Relaxed point defects in Mg2SnGeN4 (Pmn21)

Each is one defect in a periodic cell, named by the atoms that it adds and removes. Nearby atoms may have rearranged, and its site needn't be the most stable one. Unless it was free, the lattice is the bulk crystal's, which may come from another functional.

One interstitial F atom (FGe8Mg16N32Sn8, charge +1), loosely relaxed in HSE06:
65
Lattice="6.5318 5.8556 -5.3288 6.5318 -5.8556 -5.3288 -6.5318 5.8556 -5.3288" pbc="T T T"
Mg 4.967 4.881 -13.314
Ge 3.298 7.827 -13.333
N 3.354 3.688 -12.877
N 4.802 6.87 -12.707
N 6.581 3.897 -12.549
N 1.12 4.492 -11.337
Sn 3.23 3.766 -10.824
Mg 11.397 0.886 -10.657
Ge 6.488 3.89 -10.688
Mg 1.643 6.745 -10.701
Ge 0.029 9.722 -10.672
Mg 1.628 0.934 -10.617
Mg 4.9 0.971 -10.617
Mg 8.157 0.995 -10.575
Mg 4.886 6.803 -10.611
N 6.515 2.125 -10.062
N 4.929 4.777 -10.134
N 0.031 7.925 -10.073
N -0.051 2.012 -10.007
N 9.826 1.941 -9.872
N 3.226 1.973 -9.87
N 3.257 7.797 -9.873
F 2.274 5.252 -9.455
Mg 1.678 -0.993 -7.993
Mg 4.937 -0.947 -7.978
Mg 8.281 -0.917 -8.042
Ge 3.281 1.955 -7.99
Sn 6.544 2.042 -8.006
Mg 4.872 4.855 -8.021
Ge -3.207 7.744 -8.036
Ge 3.291 7.808 -8.01
Sn 0.035 7.867 -7.999
Sn 0.008 1.969 -7.929
Mg -1.641 4.877 -7.926
Mg 1.734 4.926 -7.622
N 8.289 1.064 -7.463
N 3.341 -2.119 -7.399
N 1.753 1.002 -7.412
N 4.827 1.022 -7.429
N -3.25 3.734 -7.385
N -1.682 6.865 -7.386
N 4.85 6.888 -7.427
N 3.312 3.685 -7.317
N 1.763 6.955 -7.313
N 0.024 3.891 -7.232
N 6.528 3.915 -7.209
N 6.646 -1.936 -7.134
Sn 3.142 -2.053 -5.346
Mg 1.636 0.937 -5.325
Mg 4.932 0.934 -5.34
Sn -3.25 3.809 -5.326
Sn 3.328 3.751 -5.266
Ge 0.013 3.895 -5.341
Ge 6.211 -2.144 -5.228
N 1.576 4.806 -4.801
N 4.862 -1.059 -4.702
N 1.47 -1.038 -4.719
N 0.018 2.12 -4.735
N -4.976 4.797 -4.743
N -1.511 4.81 -4.734
N 5.033 4.78 -4.73
N 3.286 1.847 -4.559
Sn 0.079 1.96 -2.681
Mg 1.644 -0.992 -2.624
N 1.782 1.011 -2.048

One interstitial F atom (FGe8Mg16N32Sn8, atomic moments summing to 0.7 μB), relaxed in HSE06:
65
Lattice="6.5318 5.8556 -5.3288 6.5318 -5.8556 -5.3288 -6.5318 5.8556 -5.3288" pbc="T T T"
Mg 5 4.923 -13.401
N 3.307 3.757 -12.755
N 4.79 6.92 -12.739
N 6.511 3.832 -12.491
Mg 1.572 1.018 -10.671
Mg 4.878 0.964 -10.668
Mg 8.161 0.957 -10.678
Sn 3.267 3.834 -10.689
Mg 1.628 6.833 -10.67
Mg 4.914 6.795 -10.662
Mg 11.456 0.968 -10.645
Ge 6.51 3.861 -10.649
N 6.525 2.082 -10.078
N -0.018 2.207 -10.095
N 1.541 4.848 -10.115
N 4.992 4.809 -10.066
N -0.005 7.979 -10.075
N 3.24 1.935 -9.896
N 9.795 1.934 -9.914
N 3.272 7.773 -9.892
F 0.235 -0.085 -8.891
Mg 8.198 -0.965 -7.999
Mg 4.873 -0.95 -7.999
Ge 9.805 1.943 -8.046
Sn 0.026 2.008 -8.025
Ge 3.281 1.982 -8.021
Sn 6.543 1.99 -8.033
Mg -1.63 4.888 -8.026
Mg 1.629 4.883 -8.025
Mg 4.877 4.916 -7.984
Ge 3.255 7.819 -8.024
Sn -0.011 7.857 -8.001
Mg 1.567 -0.882 -7.727
N -3.258 3.733 -7.463
N 3.262 3.76 -7.455
N 3.226 -2.099 -7.44
N 4.811 1.047 -7.428
N 8.273 1.036 -7.429
N -1.745 6.871 -7.431
N 1.731 6.877 -7.443
N 4.799 6.923 -7.419
N 6.527 -1.897 -7.251
N 1.796 1.14 -7.298
N 6.521 3.893 -7.289
N -0.005 3.92 -7.238
Sn 3.27 -2.031 -5.351
Ge 6.526 -1.907 -5.382
Sn -3.154 3.747 -5.412
Sn 3.203 3.802 -5.396
Ge 6.428 3.848 -5.437
Ge 0.004 3.909 -5.375
Mg 1.623 0.993 -5.253
Mg 4.883 0.98 -5.337
N -4.961 4.767 -5.187
N 4.912 4.778 -4.87
N 1.528 -1.043 -4.778
N 4.977 -1.005 -4.786
N -1.536 4.824 -4.764
N 1.524 4.824 -4.764
N -0.023 2.14 -4.746
N 3.267 1.948 -4.551
Mg 1.64 -0.952 -2.667
Ge 3.271 1.979 -2.693
Sn -0.015 2.067 -2.683
N 1.715 1.064 -2.118

One interstitial F atom (FGe8Mg16N32Sn8, charge -1), relaxed in HSE06:
65
Lattice="6.5318 5.8556 -5.3288 6.5318 -5.8556 -5.3288 -6.5318 5.8556 -5.3288" pbc="T T T"
Mg 4.967 4.932 -13.386
N 3.298 3.75 -12.764
N 4.746 6.952 -12.691
N 6.531 3.847 -12.523
Mg 4.892 0.956 -10.675
Mg 8.173 0.956 -10.674
Sn 3.275 3.829 -10.696
Ge 6.532 3.874 -10.679
Mg 1.64 6.839 -10.675
Mg 11.477 0.949 -10.623
Mg 1.591 0.952 -10.628
Mg 4.906 6.811 -10.641
N 6.532 2.091 -10.089
N 0.001 2.219 -10.103
N 5.002 4.807 -10.075
N 1.551 4.851 -10.125
N 0 7.966 -10.088
N 3.258 1.935 -9.912
N 9.807 1.934 -9.911
N 3.277 7.781 -9.888
F -0.005 0.036 -8.844
Mg 1.562 -0.922 -8.058
Mg 4.868 -0.958 -8.011
Mg 8.195 -0.959 -8.012
Sn 0 2.011 -8.022
Ge 3.272 1.966 -8.038
Sn 6.532 2.015 -8.035
Ge 9.791 1.966 -8.037
Mg -1.634 4.884 -8.031
Mg 1.633 4.884 -8.031
Mg 4.893 4.9 -7.973
Ge 3.263 7.821 -8.024
Sn 0 7.861 -8.019
N -3.258 3.747 -7.47
N 3.257 3.747 -7.472
N 3.233 -2.106 -7.435
N 4.808 1.043 -7.44
N 8.255 1.042 -7.44
N 1.785 1.095 -7.364
N -1.737 6.873 -7.439
N 1.737 6.873 -7.438
N 4.811 6.913 -7.416
N 6.531 -1.9 -7.264
N 6.531 3.898 -7.264
N -0.001 3.926 -7.24
Sn 3.257 -2.027 -5.367
Ge 6.531 -1.904 -5.393
Sn -3.225 3.785 -5.407
Sn 3.222 3.784 -5.408
Ge -0.001 3.905 -5.375
Ge 6.531 3.884 -5.395
Mg 1.625 0.955 -5.312
Mg 4.892 0.984 -5.346
N -4.925 4.75 -4.88
N 4.923 4.747 -4.882
N 4.981 -1.004 -4.796
N 0 2.129 -4.752
N -1.538 4.813 -4.775
N 1.536 4.813 -4.775
N 1.53 -1.049 -4.746
N 3.254 1.925 -4.56
Ge 3.268 1.965 -2.697
Sn 0 2.054 -2.685
Mg 1.638 -0.956 -2.645
N 1.722 1.058 -2.089
